Relaxed surfaces of TlTaF8 (C2/c)

Miller indices refer to the conventional cell with roughly a = 8.1 Å, b = 7.2 Å, c = 20.1 Å, beta = 90.9°. A slab's termination, or an adsorbate's site, needn't be the most stable one. Unless it was free, the lattice is the bulk crystal's, which may come from another functional.

A (001) slab (32 F, 4 Ta and 4 Tl atoms), relaxed in r2SCAN+rVV10 with the first 24 atoms held:
40
Lattice="5.4145 0 0 0.6257 5.3782 0 0 0 35.1463" pbc="T T F"
Tl 3.216 4.947 12.112
F 3.683 1.347 12.543
F 1.901 3.347 12.543
Tl 5.576 2.227 12.973
F 4.58 4.076 13.539
F 1.519 0.397 14.046
F 5.232 1.858 15.133
F 2.277 2.535 15.2
Ta 1.448 1.039 16.006
F 3.022 0.128 16.309
F 0.978 4.939 16.289
F 4.089 2.874 17.511
F 1.239 1.87 17.635
F 2.305 4.616 18.838
F 4.975 5.183 18.857
Ta 3.88 3.705 19.14
F 3.05 2.209 19.946
F 5.51 2.886 20.013
F 3.808 4.346 21.1
F 0.747 0.667 21.607
Tl 5.166 2.517 22.174
F 3.426 1.396 22.604
F 1.645 3.396 22.604
Tl 2.738 5.175 23.034
F 3.556 4.004 7.445
F 4.942 1.871 8.692
F 5.901 4.428 8.853
Ta 4.277 3.544 9.071
F 2.678 2.871 9.82
F 3.631 5.253 9.961
F 4.862 3.371 11.04
F 0.867 0.771 11.547
F 4.461 3.972 23.599
F 0.465 1.373 24.107
F 2.322 4.869 25.186
F 2.65 1.873 25.327
Ta 1.05 1.199 26.075
F 4.841 0.315 26.293
F 0.385 2.872 26.455
F 1.772 0.74 27.701

A (100) slab (96 F, 12 Ta and 12 Tl atoms), relaxed in r2SCAN+rVV10 with the first 44 atoms held:
120
Lattice="7.2012 0 0 0 20.1249 0 0 0 27.03" pbc="T T F"
F 2.158 4.903 11.493
F 4.836 4.903 11.493
F 2.365 14.966 11.493
F 5.043 14.966 11.493
F 3.98 2.242 11.711
F 3.222 12.304 11.711
F 6.639 8.644 11.921
F 0.562 18.706 11.921
F 1.686 1.117 12.738
F 5.515 11.179 12.738
F 3.028 9.851 12.89
F 4.173 19.913 12.89
F 7.2 3.882 13.036
F 1.508 7.47 13.031
F 0.002 13.945 13.036
F 5.693 17.532 13.031
Ta 3.414 1.41 13.313
F 6.488 6.378 13.314
Ta 3.787 11.473 13.313
F 0.714 16.441 13.314
Tl 5.157 4.441 13.531
Tl 1.556 5.302 13.499
Tl 2.045 14.503 13.531
Tl 5.645 15.364 13.499
F 2.887 3.365 13.716
Ta 7.014 8.332 13.717
F 4.314 13.427 13.716
Ta 0.187 18.395 13.717
F 5.109 2.273 13.999
F 3.599 5.861 13.994
F 2.092 12.335 13.999
F 3.602 15.923 13.994
F 0.573 9.955 14.14
F 6.629 20.017 14.14
F 5.287 8.626 14.292
F 1.914 18.688 14.292
F 3.038 1.099 15.109
F 4.163 11.162 15.109
F 0.379 7.501 15.319
F 6.822 17.563 15.319
F 1.236 4.839 15.537
F 5.758 4.839 15.537
F 1.443 14.902 15.537
F 5.966 14.902 15.537
F 6.871 2.915 7.323
F 0.33 12.977 7.323
F 3.229 9.503 7.752
F 3.973 19.565 7.752
F 0.558 0.491 8.249
F 7.11 5.689 8.165
F 6.643 10.554 8.249
F 0.091 15.751 8.165
F 4.923 7.691 8.546
F 2.278 17.753 8.546
F 2.245 7.252 8.744
F 4.957 17.315 8.744
F 5.196 1.548 8.917
F 3.644 4.97 8.897
F 2.005 11.61 8.917
F 3.557 15.032 8.897
Ta 6.988 2.011 8.966
Ta 0.213 12.074 8.966
F 1.55 3.022 9.109
F 5.651 13.085 9.109
Ta 3.412 8.733 9.411
Ta 3.789 18.795 9.411
Tl 1.561 5.221 9.457
Tl 5.641 15.283 9.457
Tl 5.461 5.837 9.664
Tl 1.741 15.899 9.664
F 6.455 3.777 9.795
F 0.746 13.839 9.795
F 4.536 9.984 10.168
F 2.665 20.046 10.168
F 1.911 9.275 10.331
F 5.29 19.338 10.331
F 0.038 1.486 10.734
F 0.087 6.334 10.672
F 3.91 7.367 10.732
F 7.163 11.549 10.734
F 7.114 16.397 10.672
F 3.291 17.43 10.732
F 0.06 2.29 15.551
F 7.141 12.352 15.551
F 2.773 9.069 15.974
F 4.428 19.132 15.974
F 4.969 7.557 16.583
F 2.232 17.619 16.583
F 6.848 9.928 16.786
F 0.354 19.99 16.786
F 2.622 6.64 16.934
F 4.579 16.702 16.934
F 5.241 1.427 17.181
F 1.961 11.49 17.181
Ta 7.086 1.58 17.279
Ta 0.115 11.642 17.279
F 3.799 4.169 17.404
F 3.402 14.231 17.404
F 1.671 2.396 17.505
Tl 5.33 5.513 17.539
Ta 3.422 8.354 17.539
F 5.53 12.459 17.505
Tl 1.871 15.576 17.539
Ta 3.779 18.417 17.539
Tl 1.606 4.694 17.629
Tl 5.595 14.756 17.629
F 6.673 3.587 17.822
F 0.529 13.649 17.822
F 7.167 6.262 18.025
F 0.034 16.325 18.025
F 4.444 9.759 18.149
F 2.758 19.822 18.149
F 1.97 8.639 18.636
F 5.231 18.701 18.636
F 4.208 7.051 18.854
F 2.993 17.114 18.854
F 7.152 1.271 19.116
F 0.049 11.334 19.116
F 1.998 4.819 19.573
F 5.203 14.882 19.573

A (10-2) slab (128 F, 16 Ta and 16 Tl atoms), relaxed in r2SCAN+rVV10 with the first 100 atoms held:
160
Lattice="7.2012 0 0 0 25.6195 0 0 0 31.663" pbc="T T F"
F 2.092 1.562 12.228
Ta 3.787 2.664 12.215
F 2.887 9.118 12.175
F 5.109 14.372 12.228
Ta 3.414 15.474 12.215
F 4.314 21.928 12.175
F 5.515 3.255 12.476
F 1.686 16.065 12.476
F 1.236 11.411 12.655
F 5.758 11.411 12.655
F 1.443 24.22 12.655
F 5.966 24.22 12.655
F 1.686 6.757 12.835
F 5.515 19.567 12.835
F 4.314 0.894 13.136
Ta 3.414 7.347 13.095
F 5.109 8.45 13.083
F 2.887 13.704 13.136
Ta 3.787 20.157 13.095
F 2.092 21.259 13.083
F 0.562 4.275 13.802
F 4.173 5.822 13.792
F 6.639 17.085 13.802
F 3.028 18.632 13.792
Tl 2.045 0.176 13.959
F 0.002 0.922 13.99
F 3.222 3.03 13.982
Tl 5.157 12.986 13.959
F 7.2 13.732 13.99
F 3.98 15.84 13.982
F 0.379 9.484 14.505
F 3.599 11.593 14.496
Tl 1.556 12.339 14.528
F 6.822 22.294 14.505
F 3.602 24.402 14.496
Tl 5.645 25.148 14.528
F 6.629 6.692 14.695
F 3.038 8.24 14.685
F 0.573 19.502 14.695
F 4.163 21.049 14.685
F 5.693 4.065 15.404
Ta 0.187 5.167 15.392
F 6.488 11.621 15.351
F 1.508 16.875 15.404
Ta 7.014 17.977 15.392
F 0.714 24.431 15.351
F 1.914 5.758 15.652
F 5.287 18.567 15.652
F 2.365 1.104 15.831
F 5.043 1.104 15.831
F 2.158 13.914 15.831
F 4.836 13.914 15.831
F 5.287 9.26 16.011
F 1.914 22.07 16.011
F 0.714 3.397 16.312
Ta 7.014 9.85 16.271
F 1.508 10.953 16.259
F 6.488 16.206 16.312
Ta 0.187 22.66 16.271
F 5.693 23.762 16.259
F 4.163 6.778 16.978
F 0.573 8.325 16.968
F 3.038 19.588 16.978
F 6.629 21.135 16.968
Tl 5.645 2.679 17.135
Tl 1.556 15.489 17.135
F 3.602 3.425 17.167
F 6.822 5.533 17.158
F 3.599 16.235 17.167
F 0.379 18.343 17.158
F 0.002 1.286 17.673
Tl 2.045 2.032 17.704
F 3.98 11.987 17.681
F 7.2 14.096 17.673
Tl 5.157 14.841 17.704
F 3.222 24.797 17.681
F 3.028 9.195 17.871
F 6.639 10.743 17.861
F 4.173 22.005 17.871
F 0.562 23.552 17.861
F 4.314 1.314 18.527
F 2.887 14.124 18.527
F 2.092 6.568 18.58
Ta 3.787 7.67 18.568
F 5.109 19.378 18.58
Ta 3.414 20.48 18.568
F 5.515 8.261 18.828
F 1.686 21.07 18.828
F 1.443 3.607 19.008
F 5.966 3.607 19.008
F 1.236 16.417 19.008
F 5.758 16.417 19.008
F 1.686 11.763 19.187
F 5.515 24.573 19.187
F 2.092 0.646 19.435
Ta 3.414 12.353 19.448
F 5.109 13.455 19.435
Ta 3.787 25.163 19.448
F 4.314 5.9 19.488
F 2.887 18.709 19.488
F 6.397 11.563 6.899
F 0.804 24.373 6.899
F 5.908 0.345 7.631
F 1.293 13.155 7.631
Ta 7.072 12.306 8.446
Ta 0.129 25.115 8.446
F 1.179 0.995 8.621
F 6.023 13.805 8.621
F 1.031 10.648 8.666
F 6.17 23.458 8.666
F 5.775 11.253 9.485
F 1.426 24.063 9.485
F 3.559 9.49 9.791
F 3.642 22.3 9.791
F 0.723 12.542 10.208
F 6.478 25.352 10.208
F 4.136 1.807 10.598
F 3.065 14.617 10.598
Tl 1.791 10.538 10.759
Tl 5.411 23.348 10.759
F 7.128 9.421 11.008
F 0.074 22.231 11.008
F 3.565 11.623 11.246
F 3.636 24.433 11.246
F 3.992 6.993 11.33
Tl 5.039 9.943 11.279
F 3.21 19.803 11.33
Tl 2.162 22.753 11.279
F 3.01 4.174 11.5
F 4.191 16.984 11.5
F 4.191 10.844 20.165
F 3.011 23.654 20.165
Tl 2.033 5.2 20.329
F 3.175 7.973 20.338
Tl 5.169 18.01 20.329
F 4.027 20.783 20.338
F 0.195 6.1 20.459
F 7.007 18.909 20.459
F 6.963 1.44 20.558
F 0.238 14.249 20.558
Tl 5.673 4.603 20.874
Tl 1.528 17.413 20.874
F 3.453 3.908 20.984
F 3.748 16.718 20.984
F 4.171 0.403 21.051
F 3.03 13.213 21.051
F 0.574 3.748 21.59
F 6.627 16.558 21.59
F 1.909 1.501 22.22
F 5.557 2.761 22.217
F 5.292 14.311 22.22
F 1.645 15.571 22.217
F 5.064 5.872 22.283
F 2.137 18.682 22.283
Ta 0.1 1.828 22.369
Ta 7.101 14.638 22.369
F 6.707 0.218 23.017
F 0.495 13.027 23.017
F 0.245 2.681 24.02
F 6.956 15.491 24.02

A (100) slab (96 F, 12 Ta and 12 Tl atoms), relaxed in r2SCAN+rVV10 with the first 44 atoms held:
120
Lattice="7.2012 0 0 0 20.1249 0 0 0 27.03" pbc="T T F"
F 2.158 4.903 11.493
F 4.836 4.903 11.493
F 2.365 14.966 11.493
F 5.043 14.966 11.493
F 3.98 2.242 11.711
F 3.222 12.304 11.711
F 6.639 8.644 11.921
F 0.562 18.706 11.921
F 1.686 1.117 12.738
F 5.515 11.179 12.738
F 3.028 9.851 12.89
F 4.173 19.913 12.89
F 7.2 3.882 13.036
F 1.508 7.47 13.031
F 0.002 13.945 13.036
F 5.693 17.532 13.031
Ta 3.414 1.41 13.313
F 6.488 6.378 13.314
Ta 3.787 11.473 13.313
F 0.714 16.441 13.314
Tl 5.157 4.441 13.531
Tl 1.556 5.302 13.499
Tl 2.045 14.503 13.531
Tl 5.645 15.364 13.499
F 2.887 3.365 13.716
Ta 7.014 8.332 13.717
F 4.314 13.427 13.716
Ta 0.187 18.395 13.717
F 5.109 2.273 13.999
F 3.599 5.861 13.994
F 2.092 12.335 13.999
F 3.602 15.923 13.994
F 0.573 9.955 14.14
F 6.629 20.017 14.14
F 5.287 8.626 14.292
F 1.914 18.688 14.292
F 3.038 1.099 15.109
F 4.163 11.162 15.109
F 0.379 7.501 15.319
F 6.822 17.563 15.319
F 1.236 4.839 15.537
F 5.758 4.839 15.537
F 1.443 14.902 15.537
F 5.966 14.902 15.537
F 1.382 2.13 6.944
F 5.994 3.002 7.165
F 3.478 9.397 7.468
F 0.867 4.715 7.74
F 0.733 11.952 7.718
F 1.536 16.384 7.745
F 2.299 19.143 7.875
F 4.415 17.332 8.049
Ta 0.278 2.821 8.237
F 2.452 7.226 8.244
F 4.853 19.999 8.354
F 5.018 7.784 8.619
F 6.771 14.604 8.63
F 4.065 4.943 8.674
F 7.04 9.764 8.936
F 3.717 14.775 9.016
Ta 3.624 18.829 9.116
F 7.113 1.302 9.183
Ta 3.307 8.821 9.213
F 2.413 10.633 9.243
F 1.829 3.188 9.416
Tl 1.606 15.303 9.44
Tl 2.13 5.449 9.464
Ta 0.427 11.443 9.486
F 6.538 3.961 9.584
Tl 5.396 15.92 9.558
Tl 5.526 6.025 9.814
F 5.951 12.13 9.769
F 1.379 13.099 9.919
F 2.662 17.406 10.031
F 0.313 6.485 10.12
F 1.793 8.566 10.263
F 5.071 18.107 10.287
F 4.51 9.611 10.363
F 3.054 20.049 10.387
F 3.652 7.075 10.465
F 0.014 16.379 10.564
F 0.786 10.965 11.257
F 2.815 8.841 15.773
F 3.586 3.426 16.465
F 7.15 12.73 16.565
F 0.546 19.881 16.643
F 5.731 1.698 16.743
F 6.291 10.195 16.667
F 1.807 11.24 16.767
F 3.287 13.32 16.91
F 0.938 2.399 16.999
F 2.222 6.706 17.111
Tl 5.276 13.78 17.216
F 4.851 7.675 17.261
F 4.264 15.845 17.446
Tl 5.406 3.885 17.472
Ta 3.174 8.362 17.544
Tl 1.995 4.502 17.59
Tl 1.47 14.357 17.566
F 1.771 16.617 17.614
F 1.188 9.172 17.787
Ta 0.293 10.984 17.817
F 3.689 18.503 17.847
Ta 7.177 0.976 17.914
F 7.085 5.03 18.014
F 3.762 10.042 18.094
F 4.03 5.201 18.4
F 5.784 12.021 18.411
F 6.736 14.862 18.356
F 5.949 19.932 18.676
F 1.148 12.579 18.786
Ta 3.323 16.984 18.793
F 6.387 2.473 18.981
F 1.301 0.662 19.155
F 2.065 3.421 19.285
F 2.868 7.853 19.311
F 2.733 15.09 19.29
F 0.123 10.408 19.562
F 4.808 16.803 19.865
F 2.219 17.675 20.086

A (001) slab (64 F, 8 Ta and 8 Tl atoms), relaxed in r2SCAN+rVV10 with the first 42 atoms held:
80
Lattice="5.4145 0 0 0.6257 5.3782 0 0 0 55.2687" pbc="T T F"
F 4.089 2.874 17.511
F 1.239 1.87 17.635
F 2.305 4.616 18.838
F 4.975 5.183 18.857
Ta 3.88 3.705 19.14
F 3.05 2.209 19.946
F 5.51 2.886 20.013
F 3.808 4.346 21.1
F 0.747 0.667 21.607
Tl 5.166 2.517 22.174
F 3.426 1.396 22.604
F 1.645 3.396 22.604
Tl 2.738 5.175 23.034
F 4.459 3.973 23.6
F 0.451 1.358 24.107
F 2.331 4.877 25.194
F 2.662 1.863 25.261
Ta 1.08 1.212 26.068
F 4.9 0.295 26.35
F 0.357 2.881 26.37
F 3.208 3.623 27.572
F 1.882 0.909 27.696
F 4.733 1.651 28.899
F 5.604 4.237 28.918
Ta 4.01 3.32 29.201
F 2.428 2.669 30.007
F 3.385 5.033 30.075
F 4.638 3.174 31.162
F 0.631 0.559 31.668
Tl 2.978 4.735 32.235
F 3.445 1.136 32.665
F 1.664 3.136 32.665
Tl 5.338 2.015 33.095
F 4.343 3.865 33.661
F 1.282 0.186 34.168
F 4.995 1.646 35.255
F 2.039 2.323 35.323
Ta 1.21 0.827 36.129
F 0.741 4.728 36.412
F 3.41 5.294 36.431
F 3.851 2.662 37.634
F 1.001 1.658 37.757
F 4.909 4.784 7.608
F 0.381 2.431 8.987
F 3.262 3.252 9.211
Ta 4.956 4.043 9.286
F 1.116 4.893 9.835
F 3.378 0.19 10.198
F 4.813 3.517 11.312
F 1.051 1.026 11.941
F 2.034 3.535 12.265
Tl 3.409 5.131 12.323
F 3.845 1.497 12.855
Tl 0.356 2.526 13.234
F 4.755 4.252 13.871
F 2.204 5.347 14.318
F 2.008 2.371 14.991
F 5.133 1.593 15.228
Ta 1.353 0.862 16.085
F 3.037 0.207 16.481
F 0.969 4.764 16.537
F 4.746 5.146 38.732
F 2.053 4.325 38.788
Ta 3.736 3.67 39.184
F 5.372 2.939 40.041
F 3.081 2.161 40.278
F 3.511 4.563 40.951
F 0.335 0.28 41.398
Tl 4.734 2.006 42.034
F 1.244 3.035 42.414
Tl 2.306 4.779 42.946
F 3.056 0.997 43.004
F 4.039 3.506 43.328
F 0.277 1.015 43.957
F 1.712 4.342 45.07
F 4.599 5.017 45.434
Ta 0.134 0.489 45.982
F 1.828 1.28 46.057
F 4.709 2.101 46.282
F 0.806 5.126 47.661

A (100) slab (160 F, 20 Ta and 20 Tl atoms), relaxed in r2SCAN+rVV10 with the first 76 atoms held:
200
Lattice="7.2012 0 0 0 20.1249 0 0 0 35.1166" pbc="T T F"
F 2.887 3.365 13.716
Ta 7.014 8.332 13.717
F 4.314 13.427 13.716
Ta 0.187 18.395 13.717
F 5.109 2.273 13.999
F 3.599 5.861 13.994
F 2.092 12.335 13.999
F 3.602 15.923 13.994
F 0.573 9.955 14.14
F 6.629 20.017 14.14
F 5.287 8.626 14.292
F 1.914 18.688 14.292
F 3.038 1.099 15.109
F 4.163 11.162 15.109
F 0.379 7.501 15.319
F 6.822 17.563 15.319
F 1.236 4.839 15.537
F 5.758 4.839 15.537
F 1.443 14.902 15.537
F 5.966 14.902 15.537
F 0.379 2.178 15.755
F 6.822 12.24 15.755
F 3.038 8.58 15.965
F 4.163 18.642 15.965
F 5.287 1.053 16.781
F 1.914 11.116 16.781
F 6.629 9.787 16.933
F 0.573 19.849 16.933
F 3.599 3.818 17.079
F 5.109 7.406 17.074
F 3.602 13.881 17.079
F 2.092 17.468 17.074
Ta 7.014 1.346 17.356
F 2.887 6.314 17.357
Ta 0.187 11.409 17.356
F 4.314 16.377 17.357
Tl 5.157 5.238 17.542
Tl 2.045 15.3 17.542
Tl 1.556 4.377 17.575
Tl 5.645 14.439 17.575
F 6.488 3.301 17.76
Ta 3.414 8.269 17.761
F 0.714 13.363 17.76
Ta 3.787 18.331 17.761
F 1.508 2.209 18.042
F 7.2 5.797 18.037
F 5.693 12.272 18.042
F 0.002 15.859 18.037
F 4.173 9.891 18.183
F 3.028 19.953 18.183
F 1.686 8.562 18.336
F 5.515 18.624 18.336
F 6.639 1.035 19.152
F 0.562 11.098 19.152
F 3.98 7.437 19.362
F 3.222 17.499 19.362
F 2.158 4.776 19.58
F 4.836 4.776 19.58
F 2.365 14.838 19.58
F 5.043 14.838 19.58
F 3.98 2.114 19.798
F 3.222 12.176 19.798
F 6.639 8.516 20.008
F 0.562 18.578 20.008
F 1.686 0.989 20.824
F 5.515 11.052 20.824
F 3.028 9.723 20.977
F 4.173 19.785 20.977
F 7.2 3.754 21.123
F 1.508 7.342 21.118
F 0.002 13.817 21.123
F 5.693 17.404 21.118
Ta 3.414 1.283 21.399
F 6.488 6.25 21.4
Ta 3.787 11.345 21.399
F 0.714 16.313 21.4
F 6.656 2.975 7.333
F 0.545 13.038 7.333
F 3.193 9.523 7.752
F 4.008 19.585 7.752
F 0.46 0.554 8.177
F 7.075 5.717 8.181
F 6.741 10.617 8.177
F 0.126 15.779 8.181
F 4.908 7.719 8.564
F 2.293 17.782 8.564
F 2.224 7.283 8.73
F 4.977 17.345 8.73
F 3.644 5.003 8.893
F 3.557 15.065 8.893
F 5.131 1.554 9.013
Ta 6.913 2.057 8.95
F 1.473 3.077 8.97
F 2.07 11.616 9.013
Ta 0.288 12.12 8.95
F 5.728 13.14 8.97
Tl 1.551 5.254 9.43
Ta 3.394 8.761 9.413
Tl 5.65 15.316 9.43
Ta 3.808 18.823 9.413
Tl 5.442 5.867 9.7
Tl 1.759 15.929 9.7
F 6.41 3.802 9.842
F 0.791 13.864 9.842
F 4.533 10.006 10.152
F 2.668 20.069 10.152
F 1.901 9.282 10.358
F 5.301 19.344 10.358
F 0.094 1.527 10.695
F 0.081 6.333 10.7
F 3.873 7.384 10.733
F 7.107 11.589 10.695
F 7.12 16.395 10.7
F 3.329 17.447 10.733
F 2.151 4.8 11.423
F 5.051 14.863 11.423
F 4.766 4.966 11.54
F 2.435 15.028 11.54
F 3.998 2.198 11.704
F 3.203 12.261 11.704
F 6.609 8.665 11.926
F 0.592 18.727 11.926
F 1.668 1.135 12.784
F 5.533 11.197 12.784
F 3.08 9.82 12.91
F 4.122 19.883 12.91
F 0.016 3.885 13.049
F 1.5 7.461 13.01
F 7.185 13.947 13.049
F 5.701 17.523 13.01
Ta 3.406 1.406 13.317
F 6.466 6.391 13.339
Ta 3.795 11.469 13.317
F 0.736 16.453 13.339
Tl 5.17 4.436 13.534
Tl 1.577 5.284 13.464
Tl 2.032 14.498 13.534
Tl 5.624 15.347 13.464
Tl 5.137 4.32 21.612
Tl 1.534 5.152 21.635
Tl 2.064 14.383 21.612
Tl 5.668 15.214 21.635
F 2.889 3.249 21.784
Ta 7.024 8.211 21.793
F 4.312 13.311 21.784
Ta 0.177 18.273 21.793
F 5.092 2.148 22.08
F 3.558 5.74 22.102
F 2.109 12.211 22.08
F 3.643 15.803 22.102
F 0.627 9.813 22.181
F 6.574 19.876 22.181
F 5.293 8.58 22.326
F 1.908 18.643 22.326
F 3.006 1.018 23.198
F 4.195 11.08 23.198
F 0.355 7.338 23.395
F 6.846 17.401 23.395
F 0.072 2.115 23.617
F 5.796 4.699 23.581
F 7.13 12.177 23.617
F 1.405 14.761 23.581
F 1.323 4.556 23.728
F 5.878 14.619 23.728
F 2.789 8.924 24.017
F 4.412 18.987 24.017
F 4.956 7.37 24.591
F 2.245 17.433 24.591
F 6.889 9.762 24.846
F 0.312 19.825 24.846
F 2.593 6.496 25.03
F 4.608 16.558 25.03
F 5.237 1.31 25.242
F 1.964 11.372 25.242
Ta 7.086 1.423 25.35
Ta 0.115 11.486 25.35
F 3.859 4.041 25.512
F 3.342 14.104 25.512
F 1.676 2.211 25.608
Tl 5.403 5.376 25.6
Ta 3.435 8.197 25.579
F 5.526 12.273 25.608
Tl 1.798 15.439 25.6
Ta 3.766 18.259 25.579
Tl 1.667 4.514 25.801
Tl 5.535 14.577 25.801
F 6.701 3.437 25.9
F 0.5 13.499 25.9
F 0.024 6.113 26.139
F 7.177 16.176 26.139
F 4.494 9.583 26.171
F 2.707 19.646 26.171
F 2.011 8.528 26.699
F 5.19 18.59 26.699
F 4.248 6.906 26.893
F 2.953 16.968 26.893
F 7.124 1.093 27.185
F 0.077 11.156 27.185
F 2.031 4.627 27.744
F 5.17 14.689 27.744
